Relaxed structures from a DFT study of the aqueous cleavage of the Si-N bond of SiF-NH at a corner of the cage Si4(NH)6, whose other corners bear H (a cluster model of silicon nitride) by HF2⁻; 3 further explicit waters

They can include metastable forms and fragments. Learned potentials proposed many of the starting structures.

The reactants' complex (3 F, 16 H, 6 N, 3 O and 4 Si atoms, charge -1, singlet), relaxed in B3LYP-D4 in a continuum of water:
32
pbc="F F F"
F 1.366 0.955 1.912
Si 0.648 0.014 0.827
N 1.837 -0.688 -0.225
Si 1.133 -1.794 -1.406
N 0.248 -2.985 -0.503
Si -1 -2.38 0.551
N -2.062 -1.44 -0.453
Si -1.301 -0.137 -1.321
N -0.036 -0.848 -2.274
N -0.471 0.881 -0.144
N -0.213 -1.25 1.652
F -2.226 2.402 1.52
F -0.722 3.93 2.395
O -2.409 0.169 2.999
O 0.962 2.896 -1.652
O 3.27 1.278 -1.727
H 2.612 -1.115 0.297
H 2.163 -2.38 -2.276
H -0.018 -3.813 -1.042
H -1.697 -3.448 1.285
H -2.964 -1.195 -0.037
H -2.265 0.656 -2.101
H 0.358 -0.209 -2.97
H -1.127 1.446 0.428
H 0.322 -1.716 2.393
H -1.402 3.242 2.001
H -1.681 -0.357 2.603
H -2.392 1.01 2.484
H 1.828 2.443 -1.74
H 0.433 2.25 -1.129
H 4.002 1.588 -1.172
H 2.805 0.597 -1.178

The products' complex (3 F, 16 H, 6 N, 3 O and 4 Si atoms, charge -1, singlet), relaxed in B3LYP-D4 in a continuum of water:
32
pbc="F F F"
F 1.491 1.561 -1.303
Si 0.283 1.89 -0.233
N -1.267 1.121 -0.413
Si -1.663 -0.522 -0.838
N -0.94 -1.561 0.344
Si 0.768 -1.443 0.408
N 1.375 -1.788 -1.15
Si 0.613 -1.603 -2.694
N -0.978 -1.017 -2.34
N 1.578 -0.607 -3.701
N 1.083 0.284 0.804
F 0.313 1.427 3.273
F -0.155 3.242 -1.156
O -0.027 -1.029 4.147
O 0.612 2.832 1.084
O -2.22 1.301 2.416
H -1.912 1.781 -0.857
H -3.135 -0.617 -0.873
H 1.747 0.365 -3.448
H 1.393 -2.268 1.456
H 2.378 -1.974 -1.201
H 0.536 -2.885 -3.438
H -1.478 -0.68 -3.165
H 1.563 -0.733 -4.711
H 2.092 0.473 0.782
H 0.811 0.457 1.79
H -0.814 -1.328 3.669
H 0.108 -0.094 3.841
H -1.324 1.364 2.827
H 0.591 2.383 1.968
H -1.409 -1.578 1.252
H -2.014 1.244 1.459

An intermediate (3 F, 16 H, 6 N, 3 O and 4 Si atoms, charge -1, singlet), relaxed in B3LYP-D4 in a continuum of water:
32
pbc="F F F"
F 0.821 2.348 -2.409
Si 0.781 0.994 -1.384
N -0.552 1.603 -0.423
Si -0.371 1.671 1.316
N 1.234 2.263 1.646
Si 2.575 1.356 0.997
N 2.391 -0.243 1.666
Si 0.856 -0.952 1.35
N -0.407 0.052 1.94
N 0.666 -0.827 -0.442
N 2.369 1.263 -0.726
F 0.544 0.06 -2.728
F -1.81 -2.241 -0.771
O -0.921 -2.427 -3.236
O -2.584 -2.124 1.716
O -2.946 0.134 -1.103
H -0.849 2.511 -0.792
H -1.418 2.524 1.905
H 1.368 2.523 2.628
H 3.878 1.953 1.34
H 3.191 -0.874 1.579
H 0.758 -2.357 1.777
H -1.313 -0.432 1.974
H 1.375 -1.395 -0.919
H 2.845 2.024 -1.214
H -1.291 -2.414 -2.315
H -0.37 -1.627 -3.262
H -0.245 -1.257 -0.695
H -3.498 -1.804 1.697
H -2.32 -2.2 0.759
H -2.598 -0.786 -1.011
H -2.164 0.681 -0.861

An intermediate (3 F, 16 H, 6 N, 3 O and 4 Si atoms, charge -1, singlet), relaxed in B3LYP-D4 in a continuum of water:
32
pbc="F F F"
F -1.796 -1.556 -2.482
Si -1.239 -0.585 -1.212
N -0.529 0.861 0.118
Si -0.084 0.434 1.794
N -1.464 -0.355 2.444
Si -2.07 -1.665 1.469
N -0.7 -2.738 1.297
Si 0.715 -2.073 0.524
N 1.179 -0.711 1.514
N 0.288 -1.432 -1.045
N -2.501 -1.014 -0.094
F 1.573 2.356 -1.087
F -1.388 0.73 -2.185
O 3.248 1.198 0.603
O 2.123 0.238 -2.568
O -0.258 4.104 -1.671
H 0.249 1.35 -0.369
H 0.333 1.601 2.586
H 1.96 1.093 -2.096
H -3.234 -2.343 2.064
H -0.961 -3.671 0.964
H 1.786 -3.075 0.396
H 1.657 -1.002 2.373
H 0.343 -2.177 -1.747
H 0.078 4.969 -1.397
H -3.243 -1.546 -0.554
H 2.669 0.457 0.876
H 2.68 1.699 -0.034
H -1.299 1.538 0.136
H 1.588 -0.393 -2.038
H -2.176 0.245 2.866
H 0.47 3.462 -1.444

An intermediate (3 F, 16 H, 6 N, 3 O and 4 Si atoms, charge -1, singlet), relaxed in B3LYP-D4 in a continuum of water:
32
pbc="F F F"
F 1.746 -2.289 0.588
Si 0.594 -1.415 -0.225
N 1.59 0.118 0.131
Si 1.124 1.688 -0.432
N 0.999 1.553 -2.161
Si -0.015 0.224 -2.642
N -1.6 0.431 -1.877
Si -1.569 0.663 -0.138
N -0.475 1.964 0.206
N -0.892 -0.797 0.542
N 0.654 -1.224 -1.977
F -0.219 -2.983 -0.435
F 2.095 2.689 3.375
O -0.681 -0.498 3.307
O -2.563 -2.346 -1.996
O 1.857 0.362 2.819
H 2.554 -0.089 -0.149
H 2.054 2.761 -0.025
H 0.822 2.425 -2.665
H -0.187 0.162 -4.106
H -2.204 1.101 -2.363
H -2.925 0.912 0.39
H -0.504 2.309 1.169
H -1.598 -1.538 0.555
H 0.306 -2.049 -2.468
H 1.775 0.261 1.806
H -0.764 -1.387 3.683
H -0.771 -0.623 2.318
H -2.339 -1.386 -2.024
H -1.826 -2.732 -1.485
H 0.982 0.039 3.151
H 1.982 1.694 3.13

An intermediate (3 F, 16 H, 6 N, 3 O and 4 Si atoms, charge -1, singlet), relaxed in B3LYP-D4 in a continuum of water:
32
pbc="F F F"
F 1.213 -2.323 -1.652
Si 0.512 -0.915 -0.995
N 1.466 -0.998 0.477
Si 0.689 -1.153 2.026
N -0.055 0.369 2.421
Si -1.254 0.89 1.303
N -2.469 -0.322 1.153
Si -1.868 -1.882 0.695
N -0.625 -2.282 1.833
N -1.099 -1.698 -0.888
N -0.405 0.856 -0.28
F -2.695 -0.519 -2.427
F 1.331 3.091 -0.244
O 0.911 2.64 -2.702
O 0.952 -0.064 -2.334
O 3.11 1.398 0.647
H 2.19 -1.713 0.361
H 1.648 -1.586 3.055
H -2.045 -1 -1.79
H -1.794 2.229 1.591
H -3.358 -0.018 0.75
H -2.932 -2.895 0.619
H -0.992 -2.641 2.719
H -1.014 -2.62 -1.33
H -1.053 1.122 -1.031
H 0.32 1.603 -0.275
H 1.701 2.845 -3.224
H 1.132 2.913 -1.756
H 2.586 0.567 0.601
H 0.861 0.916 -2.421
H 0.563 1.102 2.775
H 2.473 2.087 0.318

An intermediate (3 F, 16 H, 6 N, 3 O and 4 Si atoms, charge -1, singlet), relaxed in B3LYP-D4 in a continuum of water:
32
pbc="F F F"
F 2.748 1.009 1.233
Si 1.359 0.2 0.669
N 0.504 0.413 2.168
Si -0.965 1.323 2.26
N -2.242 0.415 1.502
Si -1.951 0.019 -0.143
N -1.698 1.466 -1.048
Si -0.476 2.511 -0.433
N -0.746 2.735 1.248
N 1.069 1.564 -0.548
N -0.323 -0.747 -0.129
F 1.311 0.665 -2.898
F 1.517 -3.151 -1.06
O 0.394 -1.782 -3.044
O 2.26 -1.079 0.2
O -0.277 -3.646 0.743
H 1.16 0.699 2.9
H -1.285 1.694 3.647
H 1.864 2.207 -0.446
H -2.955 -0.875 -0.738
H -1.817 1.402 -2.061
H -0.324 3.753 -1.201
H -1.382 3.509 1.459
H 1.161 1.168 -1.581
H -0.08 -1.022 -1.091
H -0.363 -1.64 0.39
H 0.799 -0.874 -3.016
H 0.875 -2.323 -2.372
H 0.19 -3.856 1.565
H 1.916 -1.884 -0.294
H -2.679 -0.32 2.063
H 0.439 -3.554 0.054
